Relaxed crystal structures

Ca3LaAlAs4 (P-6m2), relaxed in r2SCAN:
{"group": "P-6m2", "cell": {"a": 4.434, "c": 28.366}, "sites": [["Ca", "2g", 0, 0, 0.1153], ["Ca", "2g", 0, 0, 0.3853], ["Ca", "2h", "1/3", "2/3", 0.2922], ["La", "1c", "1/3", "2/3", 0], ["La", "1f", "2/3", "1/3", 0.5], ["Al", "2i", "2/3", "1/3", 0.2237], ["As", "2h", "1/3", "2/3", 0.1916], ["As", "2h", "1/3", "2/3", 0.4357], ["As", "2i", "2/3", "1/3", 0.0647], ["As", "2i", "2/3", "1/3", 0.3163]]}

Ca3LaAlAs4 (P-43n), relaxed in r2SCAN:
{"group": "P-43n", "cell": {"a": 12.367}, "sites": [["Ca", "24i", 0.3589, 0.1344, 0.0989], ["La", "8e", 0.3543, 0.3543, 0.3543], ["Al", "2a", 0, 0, 0], ["Al", "6c", 0.25, 0.5, 0], ["As", "8e", 0.1147, 0.1147, 0.1147], ["As", "24i", 0.1128, 0.3592, 0.3792]]}

Ca3LaAlAs4 (Pbam), relaxed in r2SCAN:
{"group": "Pbam", "cell": {"a": 6.244, "b": 12.287, "c": 12.31}, "sites": [["Al", "4e", 0, 0, 0.1294], ["As", "4g", 0.2117, 0.1107, 0], ["Ca", "4g", 0.6769, 0.1482, 0], ["As", "8i", 0.7785, 0.1184, 0.242], ["Ca", "8i", 0.3009, 0.1378, 0.2639], ["As", "4h", 0.2702, 0.1298, 0.5], ["La", "4h", 0.771, 0.1209, 0.5]]}

Ca3LaAlAs4 (Pnnm), relaxed in r2SCAN:
{"group": "Pnnm", "cell": {"a": 6.204, "b": 12.356, "c": 12.328}, "sites": [["Al", "4e", 0, 0, 0.13], ["As", "4g", 0.2103, 0.1139, 0], ["Ca", "4g", 0.6891, 0.1469, 0], ["As", "8h", 0.7767, 0.1173, 0.2444], ["Ca", "8h", 0.2954, 0.1388, 0.2667], ["As", "4g", 0.2568, 0.1209, 0.5], ["La", "4g", 0.7555, 0.1187, 0.5]]}

Ca3LaAlAs4 (Cc), relaxed in r2SCAN:
{"group": "Cc", "cell": {"a": 17.498, "b": 17.499, "c": 12.37, "beta": 90.02}, "sites": [["La", "4a", 0.2465, 0.6396, 0.099], ["La", "4a", 0.7739, 0.6219, 0.1317], ["La", "4a", 0.5189, 0.8668, 0.1416], ["La", "4a", 0.0015, 0.8947, 0.1418], ["Ca", "4a", 0.7561, 0.862, 0.0948], ["Ca", "4a", 0.2306, 0.8792, 0.1373], ["Ca", "4a", 0.4843, 0.6329, 0.1455], ["Ca", "4a", 0.0027, 0.6073, 0.1451], ["Ca", "4a", 0.1186, 0.7313, 0.3558], ["Ca", "4a", 0.8851, 0.7681, 0.3562], ["Ca", "4a", 0.6106, 0.9974, 0.3991], ["Ca", "4a", 0.3897, 0.506, 0.3984], ["Ca", "4a", 0.3729, 0.9771, 0.3641], ["Ca", "4a", 0.63, 0.5232, 0.3662], ["Ca", "4a", 0.356, 0.749, 0.3556], ["Ca", "4a", 0.6448, 0.7475, 0.3553], ["As", "4a", 0.2375, 0.8729, 0.3796], ["As", "4a", 0.7635, 0.6267, 0.3768], ["As", "4a", 0.247, 0.6162, 0.3561], ["As", "4a", 0.754, 0.8813, 0.3592], ["As", "4a", 0.3708, 0.7605, 0.1122], ["As", "4a", 0.6316, 0.7392, 0.1119], ["As", "4a", 0.3782, 0.9857, 0.1188], ["As", "4a", 0.6247, 0.5148, 0.1201], ["As", "4a", 0.6344, 0.9963, 0.1384], ["As", "4a", 0.3669, 0.5036, 0.1391], ["As", "4a", 0.4908, 0.12, 0.3868], ["As", "4a", 0.5096, 0.3817, 0.3846], ["As", "4a", 0.1143, 0.7507, 0.1134], ["As", "4a", 0.8875, 0.7511, 0.1136], ["As", "4a", 0.5013, 0.8656, 0.3841], ["As", "4a", 0.5013, 0.6357, 0.3862], ["Al", "4a", 0.0006, 0.7476, -0.0051], ["Al", "4a", 0.3734, 0.875, -0.0058], ["Al", "4a", 0.6233, 0.625, -0.0055], ["Al", "4a", 0.2504, 0.4966, 0.2524]]}

Ca3LaAlAs4 (Pcca), relaxed in r2SCAN:
{"group": "Pcca", "cell": {"a": 12.269, "b": 24.637, "c": 6.25}, "sites": [["Al", "4c", 0, 0.1225, 0.25], ["Al", "4c", 0, 0.2515, 0.25], ["As", "8f", 0.1089, 0.187, 0.4649], ["Ca", "8f", 0.1499, 0.1872, 0.9278], ["As", "8f", 0.1225, 0.067, 0.0341], ["As", "8f", 0.1196, 0.3078, 0.0288], ["Ca", "8f", 0.1322, 0.0536, 0.5602], ["Ca", "8f", 0.1363, 0.3197, 0.549], ["As", "8f", 0.1267, 0.4387, 0.5143], ["La", "8f", 0.1234, 0.4368, 0.0139]]}

Ca3LaAlAs4 (P21/c), relaxed in r2SCAN:
{"group": "P2_1/c", "cell": {"a": 25.414, "b": 6.236, "c": 12.293, "beta": 104.04}, "sites": [["Ca", "4e", 0.0531, 0.1915, 0.2932], ["Ca", "4e", 0.0541, 0.7165, 0.5116], ["Ca", "4e", 0.1872, 0.1711, 0.0705], ["Ca", "4e", 0.1873, 0.6781, 0.8656], ["Ca", "4e", 0.3196, 0.2036, 0.4221], ["Ca", "4e", 0.3198, 0.7034, 0.6467], ["La", "4e", 0.4368, 0.2371, 0.7208], ["La", "4e", 0.4368, 0.7425, 0.4657], ["Al", "4e", 0.1224, 0.0092, 0.6876], ["Al", "4e", 0.2516, 0.0016, 0.7498], ["As", "4e", 0.0668, 0.2358, 0.5423], ["As", "4e", 0.0666, 0.7162, 0.276], ["As", "4e", 0.1861, 0.7046, 0.1064], ["As", "4e", 0.188, 0.2136, 0.8308], ["As", "4e", 0.3076, 0.724, 0.3963], ["As", "4e", 0.308, 0.2246, 0.6602], ["As", "4e", 0.4387, 0.2431, 0.4725], ["As", "4e", 0.4387, 0.7368, 0.7158]]}
